Relaxed structures: amorphous SiO2/HfO2 with an oxide layer of 50% Nd and 50% Ra

Each slab has the added oxide between SiO2 below and HfO2 above. Learned potentials melted, quenched and relaxed it. DFT then relaxed only its middle, for up to 12 steps.

A slab (Hf24Nd4O106Ra4Si24), relaxed in r2SCAN:
162
Lattice="10.5 0 0 0 10.5 0 0 0 30" pbc="T T F"
O 2.17 0.05 5.495
O 4.675 0.869 5.52
O 9.89 1.242 5.454
O 7.197 1.579 5.697
O 4.207 8.718 5.857
O 5.341 3.475 5.975
Si 0.76 0.581 6.148
Si 3.661 10.243 6.125
Si 5.706 1.906 6.24
O 4.379 6.017 6.234
O 2.787 3.875 6.337
Si 8.631 1.666 6.447
Si 4.265 4.461 6.689
Si 4.683 7.5 6.847
O 0.191 9.733 6.854
O 8.65 3.185 7.037
O 0.354 4.46 7.005
O 1.183 1.843 7.073
O 6.298 7.531 7.109
Si 1.56 3.396 7.284
O 8.454 5.859 7.412
Si 9.352 4.511 7.64
O 8.646 0.603 7.69
O 3.704 10.429 7.75
O 5.608 1.663 7.857
Si 7.62 7.162 7.996
O 8.622 8.437 7.993
Si 9.533 9.768 7.997
O 3.813 7.754 8.203
O 4.452 4.374 8.313
Si 4.726 0.668 8.78
O 2.054 3.38 8.829
O 9.582 4.357 9.236
Si 3.271 4.237 9.427
O 10.237 10.019 9.425
O 5.807 10.092 9.399
O 7.093 6.952 9.526
O 2.585 5.717 9.591
Si 3.241 7.194 9.602
O 4.08 1.484 9.988
O 2.177 8.149 10.318
O 4.532 7.006 10.544
O 7.525 4.276 10.716
Si 9.152 4.417 10.807
Si 6.106 7.18 10.758
O 3.71 3.676 10.86
O 8.126 10.11 10.886
Si 6.514 10.185 10.871
Si 9.747 10.07 10.97
Si 4.627 2.213 11.408
O 6.174 8.659 11.476
O 5.875 0.955 11.623
O 9.701 3.124 11.635
O 9.694 5.68 11.642
O 10.492 8.769 11.64
Si 1.602 8.585 11.776
O 10.299 0.755 11.876
O 6.321 6.137 11.991
Si 6.754 4.498 12.119
O 5.606 3.355 12.206
O 2.505 9.873 12.178
Ra 1.636 4.453 12.596
O 3.627 1.728 12.651
Si 9.683 1.954 12.82
O 1.875 7.454 12.923
Si 3.281 0.257 13.297
O 7.643 4.463 13.419
O 8.4 1.498 13.626
Nd 5.329 7.864 13.702
O 0.367 2.468 13.832
Nd 8.919 6.462 13.825
O 4.549 10.023 13.982
O 7.405 8.079 14.085
O 2.344 0.476 14.589
Si 1.338 7.46 14.56
O 0.02 8.338 14.741
Ra 6.247 2.383 14.767
O 0.857 5.913 14.764
O 5.199 5.887 14.805
O 2.724 7.744 15.403
Hf 1.347 1.889 15.573
O 7.875 5.709 15.809
O 2.135 3.68 15.864
Ra 8.443 9.711 15.96
Si 6.295 5.873 16.057
O 10.316 1.106 16.516
Nd 3.224 5.583 16.484
Nd 3.608 9.905 16.504
O 5.675 0.579 16.778
O 5.673 4.499 16.775
O 5.902 7.263 16.858
Ra 10.031 4.452 17.114
O 2.298 1.117 17.225
O 1.78 6.199 18.211
O 1.964 9.243 18.33
Hf 0.658 0.613 18.437
O 9.56 6.555 18.429
O 7.097 9.359 18.508
O 9.882 9.462 18.476
O 4.582 2.4 18.643
O 4.372 5.879 18.584
O 4.578 9.41 18.605
Hf 5.868 0.634 18.792
O 10.254 2.371 18.759
O 7.296 2.883 18.794
Hf 5.732 4.127 18.789
Hf 0.659 7.744 18.9
Hf 5.935 7.647 18.956
O 6.942 5.725 19.102
O 2.115 0.775 19.971
O 2.176 4.073 19.972
O 7.421 0.736 20.136
Hf 8.804 2.353 20.085
Hf 3.06 5.863 20.086
Hf 8.611 6.142 20.131
Hf 3.201 9.429 20.107
Hf 8.51 9.501 20.07
Hf 3.259 2.441 20.166
O 2.049 7.671 20.393
O 7.366 7.793 20.413
O 9.396 4.281 20.524
O 4.596 7.707 20.536
O 4.624 0.614 20.562
O 9.912 0.59 20.568
O 4.702 4.197 20.6
O 9.923 7.776 20.604
O 3.449 2.449 22.234
O 8.7 2.442 22.23
O 3.442 5.958 22.238
O 8.694 5.952 22.23
O 3.44 9.456 22.235
O 8.691 9.453 22.228
O 0.728 2.45 22.422
O 5.977 2.451 22.422
O 0.721 5.952 22.429
O 5.969 5.953 22.431
O 0.718 9.453 22.429
O 5.968 9.451 22.43
Hf 4.856 0.703 22.717
Hf 10.106 0.702 22.714
Hf 4.86 4.2 22.718
Hf 10.111 4.198 22.713
Hf 4.854 7.704 22.723
Hf 10.105 7.703 22.715
Hf 7.445 2.447 23.813
Hf 2.193 2.45 23.816
Hf 2.191 5.952 23.82
Hf 7.444 5.95 23.815
Hf 2.189 9.454 23.819
Hf 7.441 9.451 23.815
O 1.042 0.706 24.244
O 3.484 0.703 24.191
O 6.294 0.704 24.243
O 8.734 0.697 24.188
O 1.048 4.2 24.242
O 3.488 4.201 24.187
O 6.3 4.199 24.243
O 8.739 4.197 24.181
O 1.042 7.703 24.242
O 3.483 7.708 24.195
O 6.295 7.702 24.245
O 8.735 7.702 24.185

A slab (Hf24Nd4O106Ra4Si24), relaxed in r2SCAN:
162
Lattice="10.5 0 0 0 10.5 0 0 0 30" pbc="T T F"
O 2.688 8.373 5.365
O 5.634 8.903 5.405
O 8.114 7.74 5.462
O 8.917 5.226 5.697
O 0.233 7.231 5.686
O 9.83 2.774 5.91
O 2.514 5.866 6.035
O 7.098 3.295 6.114
Si 9.237 6.753 6.125
Si 4.132 8.754 6.067
O 1.936 1.716 6.185
Si 1.753 7.309 6.212
Si 7.04 8.724 6.209
O 4.581 2.198 6.375
Si 8.638 3.799 6.41
O 4.945 4.82 6.355
O 7.721 10.191 6.428
Si 0.407 1.832 6.737
O 3.812 10.216 6.675
O 10.269 0.332 6.781
Si 5.612 3.394 6.779
Si 3.354 1.25 6.886
Si 3.883 5.871 6.93
O 4.424 7.41 6.955
Si 8.854 0.055 7.541
O 9.16 6.843 7.748
O 6.888 8.104 7.73
O 1.863 7.658 7.832
O 8.757 3.938 8.037
O 0.353 2.418 8.275
O 8.46 1.379 8.391
O 5.71 3.415 8.383
O 3.043 1.366 8.455
O 3.432 5.638 8.485
Si 8.254 7.881 8.602
O 9.001 9.326 8.585
Si 9.342 2.672 8.868
Si 2.546 6.866 9.11
Si 5.31 3.406 9.939
O 1.497 6.017 10.029
O 7.831 7.284 9.991
Si 3.143 1.53 10.068
O 3.357 7.804 10.124
O 3.75 3.042 10.245
O 9.443 3.305 10.413
O 5.595 4.855 10.583
O 4.337 0.585 10.717
O 6.261 2.342 10.734
O 1.412 9.363 10.668
O 1.7 1.364 10.812
O 9.677 0.083 11.132
O 6.921 10.305 11.218
Si 2.518 8.445 11.369
Si 0.79 0.142 11.498
Si 5.761 0.969 11.476
Si 1.844 5.786 11.594
Si 7.752 7.013 11.557
Si 9.563 4.266 11.744
O 8.683 5.68 11.777
O 3.442 5.547 11.942
Si 5.11 5.483 11.987
O 6.151 6.824 12.02
Si 8.379 10.063 12.006
O 0.668 4.772 12.129
O 1.601 7.277 12.241
O 8.304 8.386 12.263
O 3.456 8.956 12.502
O 5.672 1.105 13.079
O 9.172 3.511 13.099
O 1.02 10.451 13.055
O 5.486 4.556 13.268
O 8.373 0.355 13.382
Nd 5.416 9.008 13.647
Nd 7.607 2.257 14.257
Nd 1.731 8.709 14.399
O 5.225 6.775 14.621
Nd 0.083 4.969 14.83
Si 5.506 5.205 14.823
O 3.643 9.537 15.104
O 6.998 9.014 15.259
O 6.914 4.63 15.42
O 4.353 4.484 15.743
O 1.831 6.473 15.699
O 1.545 3.764 15.922
O 10.421 9.37 15.928
O 9.178 3.522 16.091
O 9.269 6.318 16.097
O 8.178 1.004 16.217
Hf 8.439 9.536 16.345
Ra 2.671 1.351 16.465
Hf 2.792 4.997 16.816
Ra 4.976 8.154 17.024
Hf 8.106 5.16 17.091
Hf 9.324 2.108 17.501
O 6.449 5.947 17.904
Ra 1.055 8.137 17.972
O 7.39 9.107 18.046
O 3.381 9.928 18.119
O 0.552 2.436 18.279
O 3.003 3.504 18.352
O 3.046 6.364 18.386
O 8.225 3.366 18.57
O 9.1 0.336 18.922
O 8.822 6.409 18.851
O 1.412 10.323 19.583
Hf 6.773 6.669 19.738
O 5.22 7.931 19.691
O 5.416 0.304 19.764
Hf 7.204 10.074 19.771
Hf 1.733 3.158 19.889
Hf 3.431 10.158 20.038
Ra 5.283 2.991 20.101
O 0.114 4.556 20.175
Hf 3.722 6.581 20.304
O 10.403 8.258 20.429
Hf 9.077 3.15 20.472
O 5.4 5.497 20.489
Hf 9.784 6.385 20.546
Hf 10.314 10.368 20.529
O 2.877 1.625 20.72
O 7.8 1.497 20.849
O 0.123 1.903 20.788
O 2.626 4.873 20.845
O 2.795 8.367 20.848
O 7.678 8.399 20.82
O 8.065 5.036 20.902
O 3.919 3.22 22.507
O 9.17 3.212 22.509
O 3.925 6.712 22.507
O 9.174 6.715 22.506
O 3.924 10.21 22.51
O 9.173 10.212 22.509
O 1.394 3.213 22.704
O 6.644 3.214 22.703
O 1.4 6.715 22.699
O 6.649 6.715 22.706
O 1.397 10.214 22.704
O 6.648 10.213 22.701
Hf 2.51 1.464 22.993
Hf 7.762 1.464 22.993
Hf 2.513 4.965 22.991
Hf 7.761 4.964 22.992
Hf 2.517 8.465 22.993
Hf 7.766 8.464 22.994
Hf 5.174 3.214 24.09
Hf 10.424 3.212 24.093
Hf 5.178 6.713 24.093
Hf 10.431 6.713 24.088
Hf 5.181 10.212 24.091
Hf 10.428 10.211 24.093
O 1.074 1.462 24.52
O 3.884 1.469 24.462
O 6.324 1.462 24.516
O 9.133 1.464 24.466
O 1.075 4.964 24.514
O 3.881 4.967 24.467
O 6.323 4.962 24.517
O 9.134 4.967 24.463
O 1.081 8.462 24.516
O 3.889 8.463 24.467
O 6.33 8.465 24.518
O 9.14 8.465 24.466

A slab (Hf24Nd4O106Ra4Si24), relaxed in r2SCAN:
162
Lattice="10.5 0 0 0 10.5 0 0 0 30" pbc="T T F"
O 8.064 9.692 5.226
O 6.904 7.275 5.467
O 8.141 2.042 5.667
O 1.685 6.778 5.737
O 9.667 7.594 5.742
O 1.143 9.414 5.731
O 4.306 6.373 5.864
Si 8.178 8.204 5.931
O 1.596 1.596 6.045
O 2.412 4.269 6.105
Si 8.206 0.493 6.221
Si 0.683 7.931 6.265
O 10.346 3.455 6.42
Si 2.838 5.842 6.391
Si 5.647 7.048 6.52
Si 0.858 0.258 6.613
O 9.749 0.4 6.735
Si 1.409 3.101 6.678
Si 8.802 3.103 6.744
O 8.108 4.556 6.919
O 5.395 8.51 7.249
O 6.993 0.261 7.316
O 7.948 8.412 7.552
O 6.148 6.028 7.668
O 0.767 7.976 7.895
O 2.857 6.079 7.985
Si 6.639 9.309 7.984
O 8.52 2.298 8.141
O 1.36 10.481 8.136
Si 7.375 5.182 8.236
O 1.627 2.932 8.265
Si 0.899 9.18 8.986
O 6.852 3.969 9.17
O 8.269 6.021 9.364
Si 7.644 2.614 9.485
Si 2.393 6.532 9.488
O 6.307 9.238 9.53
O 6.586 1.409 9.654
Si 1.649 3.584 9.764
O 1.897 8.079 9.816
O 10.025 9.403 9.836
O 1.485 5.205 9.852
O 4.215 0.22 10.344
O 3.024 3.14 10.523
O 3.642 6.567 10.544
O 0.451 2.875 10.558
O 1.524 10.441 10.68
Si 5.637 0.879 10.814
O 8.417 2.833 10.896
Si 8.415 6.455 10.951
O 7.997 8.061 11.105
Si 6.613 8.834 11.063
Si 0.027 9.998 11.267
Si 2.985 10.393 11.373
Si 9.831 2.457 11.634
O 9.691 0.793 11.743
O 5.209 2.189 11.684
O 9.853 6.429 11.657
O 5.531 7.867 11.731
Si 3.958 7.524 11.809
O 6.465 10.319 11.773
Si 3.625 2.601 11.921
O 7.401 5.617 11.948
O 3.226 8.961 12.045
O 2.945 1.163 12.393
O 0.16 9.088 12.552
O 10.158 2.864 13.129
O 3.63 6.703 13.149
O 3.576 3.574 13.164
Hf 10.135 7.294 13.488
Si 7.454 5.754 13.598
O 8.167 7.176 13.963
O 5.878 5.795 14.127
Ra 6.236 2.83 14.182
O 8.119 4.556 14.389
O 0.547 5.895 14.444
Nd 1.669 3.8 14.469
Si 4.442 6.422 14.521
Nd 9.739 0.533 14.598
O 10.122 8.747 15.038
O 0.989 1.634 15.177
O 3.484 5.541 15.505
O 4.613 7.73 15.477
O 7.53 0.83 15.684
Ra 6.991 8.622 16.165
O 2.293 3.404 16.672
O 6.214 3.389 16.761
O 2.332 8.988 16.753
Ra 9.914 4.645 16.881
Hf 3.133 7.136 16.909
Hf 0.351 8.5 16.872
O 10.213 0.022 17.074
Nd 2.03 1.131 17.117
O 4.463 1.183 17.211
O 1.257 6.642 17.18
Hf 6.566 1.599 17.4
O 9.061 7.577 17.407
Nd 4.139 3.753 17.95
O 4.159 6.225 18.402
O 8.232 1.699 18.558
O 5.935 9.888 18.653
O 0.414 2.126 18.785
Hf 9.688 0.473 18.997
O 0.258 8.971 18.973
O 5.701 2.312 19.166
O 9.772 5.702 19.304
Hf 4.47 0.701 19.358
O 3.001 2.148 19.366
Hf 9.048 7.616 19.401
O 2.818 9.996 19.54
O 7.181 7.297 19.713
O 2.35 4.584 20.028
O 8.396 9.622 19.965
Hf 4.043 6.039 20.409
Hf 1.389 2.485 20.468
Ra 7.528 3.741 20.479
O 2.312 7.22 20.516
Hf 6.467 9.081 20.454
Hf 0.815 5.722 20.578
Hf 1.493 9.078 20.577
O 0.356 0.562 20.868
O 5.011 4.43 20.932
O 5.28 0.233 21.089
O 0.009 3.904 21.094
O 10.352 7.57 21.083
O 5.03 7.65 21.072
O 1.256 2.282 22.687
O 6.511 2.279 22.695
O 1.26 5.778 22.687
O 6.511 5.772 22.692
O 1.256 9.275 22.686
O 6.505 9.281 22.694
O 3.981 2.278 22.88
O 9.232 2.282 22.891
O 3.984 5.778 22.888
O 9.232 5.782 22.883
O 3.979 9.281 22.889
O 9.225 9.278 22.878
Hf 5.096 0.53 23.178
Hf 10.341 0.528 23.167
Hf 5.098 4.027 23.175
Hf 10.346 4.032 23.172
Hf 5.094 7.529 23.175
Hf 10.345 7.532 23.168
Hf 2.508 2.278 24.271
Hf 7.759 2.279 24.281
Hf 2.508 5.777 24.274
Hf 7.761 5.779 24.276
Hf 2.505 9.278 24.273
Hf 7.759 9.278 24.275
O 1.209 0.528 24.639
O 1.21 4.034 24.649
O 1.212 7.53 24.643
O 6.465 7.528 24.645
O 3.65 0.533 24.699
O 6.462 0.532 24.654
O 8.904 0.524 24.695
O 3.652 4.024 24.694
O 6.462 4.028 24.653
O 8.906 4.034 24.7
O 3.654 7.528 24.699
O 8.907 7.531 24.696

A slab (Hf24Nd4O106Ra4Si24), relaxed in r2SCAN:
162
Lattice="10.5 0 0 0 10.5 0 0 0 30" pbc="T T F"
O 3.106 8.949 5.297
O 0.48 10.253 5.326
O 5.95 8.423 5.448
O 4.925 0.256 5.777
O 8.492 9.428 5.885
O 8.967 1.576 6.026
Si 4.584 9.181 5.975
Si 1.683 9.349 6.02
O 7.892 6.78 6.123
Si 9.61 0.079 6.204
Si 7.364 8.308 6.292
O 0.907 7.991 6.413
O 6.48 2.259 6.54
O 8.209 4.13 6.716
O 10.202 5.732 6.836
Si 8.014 2.541 6.948
Si 5.309 1.259 6.981
Si 8.597 5.654 7.067
O 2.145 10.183 7.332
O 3.987 2.076 7.35
Si 0.682 6.831 7.492
O 4.511 8.769 7.569
O 10.131 0.107 7.762
O 2.105 6.207 7.863
O 7.072 8.589 7.876
O 5.833 0.377 8.244
Si 1.116 0.447 8.325
O 1.533 2.036 8.31
O 8.243 2.182 8.52
Si 3.064 2.583 8.548
Si 5.747 9.278 8.514
O 3.358 4.165 8.616
O 8.265 6.064 8.617
O 0.012 7.313 8.896
Si 2.675 5.5 9.183
Si 9.227 6.78 9.72
O 1.166 10.181 9.721
O 3.446 1.845 9.964
O 1.379 4.819 9.966
O 5.648 8.968 10.049
Si 8.585 2.048 10.074
O 3.414 6.545 10.137
O 8.774 0.447 10.301
O 9.936 2.93 10.483
O 8.646 8.098 10.47
O 9.583 5.627 10.841
Si 0.181 4.374 10.928
O 7.395 2.504 11.068
Si 1.335 9.641 11.222
Si 8.704 9.573 11.155
O 2.243 8.359 11.388
Si 3.46 1.356 11.521
Si 5.606 9.508 11.58
O 4.786 0.405 11.661
Si 3.622 7.162 11.681
O 2.076 0.443 11.928
O 10.243 9.691 11.865
O 4.782 5.91 12.001
O 7.247 9.635 11.967
O 4.676 8.358 12.247
O 0.661 4.159 12.447
O 3.262 2.548 12.542
Si 7.322 2.869 12.658
O 6.836 4.428 12.726
O 2.697 6.559 12.966
Nd 0.308 1.812 13.161
Si 5.686 5.492 13.241
O 6.302 1.914 13.45
O 8.76 2.812 13.361
O 0.216 7.647 13.492
Ra 9.081 5.639 13.836
O 6.546 6.717 13.906
Nd 2.741 4.183 14.046
Si 1.675 7.203 14.026
O 4.899 4.775 14.447
O 5.708 9.985 14.405
Si 5.88 1.057 14.759
O 0.041 0.328 14.893
O 2.027 8.518 14.946
O 1.254 2.684 14.968
O 1.498 5.992 15.12
Hf 10.386 8.965 15.059
Hf 6.135 8.236 15.187
O 8.486 8.312 15.214
O 4.545 1.689 15.382
O 7.055 1.226 15.91
O 4.608 7.527 16.134
Nd 2.57 1.402 16.381
Ra 6.067 4.028 16.609
O 8.534 5.771 16.574
O 2.938 3.749 16.672
Nd 2.509 7.211 16.942
O 0.16 8.233 16.972
O 6.833 8.778 17.028
Ra 10.128 3.71 17.237
Hf 8.598 7.633 17.248
Hf 7.368 0.231 17.619
O 1.433 0.375 18.246
O 8.95 9.625 18.222
O 8.439 1.761 18.461
O 3.551 1.89 18.535
O 1.73 5.631 18.523
O 5.697 0.289 18.597
Hf 2.92 3.943 18.61
O 4.679 5.116 18.558
O 7.734 7.115 18.957
Hf 0.266 9.41 18.997
O 2.181 8.28 19.116
O 1.208 3.05 19.302
O 8.791 4.21 19.635
O 10.228 7.638 19.82
Ra 5.366 8.286 19.792
O 6.367 3.119 19.901
Hf 1.885 1.367 20.018
Hf 5.058 1.499 20.116
Hf 8.208 2.394 20.277
Hf 8.773 6.115 20.313
Hf 1.607 6.691 20.255
Hf 5.167 4.706 20.417
O 3.814 3.219 20.519
O 0.218 0.267 20.59
O 3.535 0.344 20.797
O 6.949 0.752 20.819
O 3.479 5.896 20.797
O 0.132 5.493 20.922
O 6.855 5.697 20.901
O 1.731 1.765 22.442
O 5.232 1.765 22.446
O 8.732 1.766 22.446
O 5.232 7.013 22.449
O 8.736 7.017 22.448
O 1.733 7.017 22.452
O 1.736 4.49 22.641
O 5.235 4.486 22.643
O 8.736 4.49 22.646
O 1.736 9.738 22.644
O 5.236 9.736 22.64
O 8.734 9.738 22.642
Hf 3.486 0.351 22.926
Hf 6.986 0.353 22.929
Hf 10.484 0.353 22.927
Hf 3.486 5.604 22.931
Hf 6.985 5.602 22.931
Hf 10.485 5.605 22.933
Hf 1.735 3.015 24.028
Hf 5.234 3.014 24.032
Hf 8.735 3.015 24.032
Hf 1.734 8.267 24.036
Hf 5.234 8.266 24.033
Hf 8.734 8.266 24.033
O 3.484 1.719 24.397
O 6.985 1.719 24.403
O 10.484 1.72 24.399
O 3.486 6.97 24.405
O 6.985 6.97 24.402
O 10.484 6.971 24.407
O 3.484 4.161 24.456
O 6.983 4.16 24.458
O 10.487 4.16 24.456
O 3.486 9.412 24.457
O 6.983 9.411 24.457
O 10.484 9.414 24.456

A slab (Hf24Nd4O106Ra4Si24), relaxed in r2SCAN:
162
Lattice="10.5 0 0 0 10.5 0 0 0 30" pbc="T T F"
O 5.563 3.87 5.334
O 8.309 4.967 5.349
O 2.836 3.386 5.569
O 0.028 6.51 5.608
O 0.514 9.245 5.724
O 0.252 3.848 5.832
O 1.137 1.319 6.026
Si 7.028 4.199 6.036
Si 9.777 5.136 6.07
O 6.629 0.207 6.229
O 9.182 0.542 6.248
O 7.637 2.713 6.245
Si 4.324 3.213 6.211
O 4.456 1.588 6.339
Si 1.472 2.885 6.305
Si 0.607 7.782 6.438
O 4.326 9.26 6.388
Si 0.201 0.11 6.559
Si 7.81 1.194 6.744
Si 5.103 0.162 6.781
O 2.194 7.564 6.756
O 6.644 5.121 7.331
Si 3.623 8.075 7.327
O 4.559 6.758 7.54
O 4.365 4.037 7.633
O 9.522 5.233 7.658
O 10.154 7.907 7.761
O 1.792 2.909 7.897
Si 5.218 5.362 8.1
O 0.399 10.289 8.181
O 7.838 1.337 8.346
O 5.194 0.178 8.388
O 3.38 8.829 8.752
Si 10.381 8.952 8.994
Si 9.586 4.872 9.202
Si 1.671 3.393 9.417
O 8.676 3.574 9.508
Si 4.284 9.92 9.549
O 0.676 4.685 9.601
O 5.194 5.375 9.689
Si 8.003 2.105 9.767
O 9.036 8.806 9.856
O 3.13 3.65 10.021
O 9.089 6.133 10.021
O 0.929 2.213 10.186
O 1.053 8.795 10.162
O 3.074 0.143 10.405
O 6.528 2.212 10.459
O 5.288 9.281 10.596
Si 4.091 4.772 10.731
O 9.035 1.373 10.803
Si 8.721 7.504 10.82
O 7.127 7.449 10.978
Si 1.868 9.847 11.18
Si 0.005 1.71 11.383
O 3.124 5.803 11.401
Si 6.324 8.692 11.69
O 5.01 3.975 11.819
O 0.81 0.391 11.884
Si 5.946 2.639 11.94
Nd 1.321 6.901 12.101
O 9.53 7.38 12.191
O 7.317 9.804 12.247
O 2.327 8.898 12.38
O 10.466 2.824 12.549
O 5.002 1.631 12.802
O 7.174 2.907 12.919
O 5.59 7.856 12.852
Ra 7.421 5.521 13.623
Nd 7.104 0.701 13.933
Nd 3.575 2.874 14.027
Si 10.397 3.12 14.178
O 2.01 6.261 14.161
O 4.387 4.921 14.31
O 10.08 4.68 14.425
Si 5.557 8.238 14.435
O 5.371 9.814 14.607
O 9.284 2.127 14.8
O 1.376 2.67 14.763
O 4.169 7.464 14.803
Si 3.47 6.054 14.881
O 6.819 7.572 15.17
Ra 2.605 9.648 15.169
O 7.696 0.374 16.151
O 3.453 2.172 16.203
Nd 0.728 5.97 16.207
O 2.964 5.607 16.341
O 0.503 0.687 16.68
Hf 9.021 1.555 16.771
O 0.584 8.22 16.946
Hf 1.714 2.146 17.065
O 4.032 8.848 17.138
O 0.545 3.814 17.223
O 8.076 3.216 17.346
Ra 7.188 8.722 17.602
Ra 4.207 4.13 18.232
Hf 0.556 9.453 18.455
O 2.354 0.343 18.606
O 9.332 0.436 18.594
O 6.337 5.397 18.799
O 9.384 5.588 18.841
O 2.073 5.671 18.834
Hf 3.858 9.354 18.909
O 5.588 10.431 18.913
Hf 7.878 4.11 19.089
O 1.831 2.8 19.155
Hf 0.56 4.393 19.241
O 9.846 8.351 19.537
O 1.996 8.473 19.599
O 4.411 7.618 19.847
O 7.148 2.444 19.907
O 9.631 3.141 19.982
O 4.21 2.378 20.276
O 7.368 7.722 20.283
Hf 9.163 1.22 20.434
Hf 2.526 6.712 20.443
Hf 5.778 1.109 20.465
Hf 2.494 1.343 20.458
Hf 5.903 6.422 20.5
Hf 9.131 6.848 20.508
O 0.541 0.462 20.864
O 7.583 0.136 21.037
O 7.671 5.246 21.005
O 4.059 5.402 20.976
O 0.601 5.645 20.954
O 3.929 10.444 20.978
O 2.308 1.334 22.614
O 5.813 1.331 22.613
O 9.311 1.335 22.614
O 2.317 6.584 22.627
O 5.816 6.583 22.627
O 9.319 6.588 22.633
O 2.312 4.057 22.818
O 5.815 4.056 22.816
O 9.315 4.06 22.822
O 2.317 9.304 22.811
O 5.815 9.302 22.811
O 9.316 9.307 22.819
Hf 0.565 5.175 23.115
Hf 4.064 5.172 23.107
Hf 7.564 5.174 23.112
Hf 0.567 10.422 23.095
Hf 4.066 10.42 23.093
Hf 7.564 10.42 23.097
Hf 2.311 2.582 24.202
Hf 5.813 2.582 24.2
Hf 9.312 2.582 24.203
Hf 2.318 7.838 24.209
Hf 5.816 7.836 24.21
Hf 9.318 7.839 24.215
O 0.56 1.287 24.57
O 4.063 1.289 24.565
O 7.561 1.288 24.57
O 0.562 3.729 24.636
O 4.062 3.73 24.631
O 7.561 3.729 24.635
O 0.573 6.541 24.59
O 4.068 6.541 24.582
O 7.566 6.541 24.587
O 0.57 8.985 24.629
O 4.066 8.986 24.63
O 7.564 8.984 24.631

A slab (Hf24Nd4O106Ra4Si24), relaxed in r2SCAN:
162
Lattice="10.5 0 0 0 10.5 0 0 0 30" pbc="T T F"
O 8.124 0.929 5.364
O 7.974 6.078 5.508
O 0.269 1.223 5.636
O 9.106 3.44 5.564
O 7.489 8.835 5.581
O 5.513 0.102 5.677
Si 9.298 1.867 6.002
Si 7.098 10.354 6.026
O 2.879 0.58 6.176
O 4.642 2.486 6.269
Si 8.251 4.642 6.286
O 5.643 7.14 6.301
Si 7.268 7.373 6.261
O 1.047 9.253 6.441
O 6.774 4.021 6.486
O 4.247 4.987 6.523
Si 1.318 0.357 6.556
Si 4.408 0.924 6.56
O 2.831 7.26 6.62
Si 4.265 6.544 6.943
Si 5.257 3.793 6.955
Si 1.547 7.996 7.347
O 7.22 0.104 7.638
O 9.171 1.807 7.622
O 0.276 7.023 7.629
O 9.016 5.047 7.676
O 8.074 7.434 7.695
O 1.049 0.831 8.093
O 4.71 0.629 8.15
Si 9.333 6.546 8.25
O 5.75 8.758 8.454
O 5.366 3.629 8.568
O 4.401 6.579 8.565
Si 6.03 10.327 8.691
Si 10.263 1.562 8.774
O 2.059 8.61 8.754
O 2.837 3.448 9.128
O 0.226 3.03 9.318
Si 5.06 7.75 9.543
Si 4.348 3.234 9.752
O 9.498 6.52 9.83
O 9.946 0.641 10.093
Si 1.59 3.218 10.166
O 6.18 0.148 10.259
Si 2.356 8.478 10.299
O 4.284 1.753 10.382
O 3.955 8.593 10.402
O 1.948 6.997 10.742
O 6.077 7.362 10.76
O 1.658 1.821 11.06
O 4.794 4.099 11.062
O 1.548 9.644 11.061
Si 0.672 0.498 11.189
O 1.569 4.426 11.22
Si 5.129 0.779 11.404
Si 9.136 6.262 11.371
O 8.327 4.852 11.501
Si 1.595 5.913 11.872
O 8.375 7.585 11.884
Si 6.809 8.004 12.102
O 6.055 1.924 12.213
O 0.013 6.197 12.261
O 4.088 0.195 12.468
Si 5.173 3.324 12.471
O 6.723 9.543 12.463
O 0.139 0.563 12.688
Si 7.912 4.312 12.999
Nd 8.316 0.612 13.12
O 6.266 4.335 13.173
O 2.398 6.102 13.223
O 3.891 3.15 13.394
O 8.508 2.922 13.459
O 6.369 7.153 13.477
Nd 2.379 1.199 13.726
O 8.494 5.57 13.881
Nd 4.393 5.746 14.563
Si 7.567 6.736 14.612
Nd 0.305 6.141 14.92
O 8.5 7.96 15.005
O 8.378 0.182 15.223
O 0.812 10.439 15.556
O 2.516 2.105 15.726
O 6.757 5.906 15.686
O 2.273 5.305 15.821
O 4.948 4.173 16.194
O 9.608 5.009 16.349
O 4.669 7.111 16.444
Hf 9.704 9.504 16.388
Ra 8.294 2.698 16.522
Ra 5.949 9.473 16.595
O 10.394 7.527 16.659
Hf 3.086 3.766 16.774
Hf 1.745 0.845 17.334
Hf 5.757 5.736 17.533
O 3.444 10.306 17.509
O 0.015 2.102 17.729
Hf 9.333 6.152 17.94
O 8.273 10.106 17.887
O 7.447 7.244 17.995
Ra 2.494 7.706 18.036
O 0.489 9.752 17.983
O 7.382 4.556 18.162
O 2.59 2.633 18.296
O 3.872 5.095 18.256
O 0.175 4.746 18.855
O 0.031 7.407 19.276
O 7.095 1.99 19.369
O 1.527 0.835 19.626
Hf 0.38 2.516 19.603
Hf 7.827 0.171 19.744
O 5.674 6.147 19.75
O 6.213 9.252 19.905
Ra 4.118 0.89 19.994
Hf 7.205 7.457 19.978
Hf 0.327 9.633 20.031
Hf 7.327 3.969 20.063
O 8.591 5.947 20.088
O 9.61 0.886 20.168
Hf 3.65 4.777 20.218
O 2.336 6.231 20.344
Hf 0.397 5.849 20.452
O 8.833 8.865 20.636
O 9.166 3.43 20.684
O 2.017 3.591 20.69
O 5.369 3.591 20.682
O 1.98 8.889 20.716
O 0.275 4.874 22.319
O 3.772 4.883 22.316
O 7.271 4.884 22.319
O 0.271 10.124 22.315
O 3.771 10.131 22.311
O 7.271 10.132 22.313
O 0.273 2.349 22.509
O 3.772 2.357 22.512
O 7.275 2.358 22.507
O 0.272 7.598 22.5
O 3.773 7.605 22.514
O 7.271 7.605 22.512
Hf 2.022 3.47 22.801
Hf 5.523 3.474 22.797
Hf 9.025 3.472 22.8
Hf 2.021 8.719 22.793
Hf 5.521 8.722 22.799
Hf 9.023 8.721 22.794
Hf 0.271 0.881 23.9
Hf 3.771 0.884 23.897
Hf 7.272 0.888 23.896
Hf 0.272 6.136 23.898
Hf 3.771 6.134 23.902
Hf 7.271 6.137 23.903
O 2.02 2.03 24.329
O 5.524 2.034 24.321
O 9.022 2.033 24.326
O 2.024 4.841 24.273
O 5.52 4.843 24.271
O 9.022 4.843 24.271
O 2.017 7.283 24.324
O 5.522 7.285 24.331
O 9.025 7.285 24.323
O 2.02 10.089 24.265
O 5.519 10.094 24.268
O 9.021 10.091 24.267
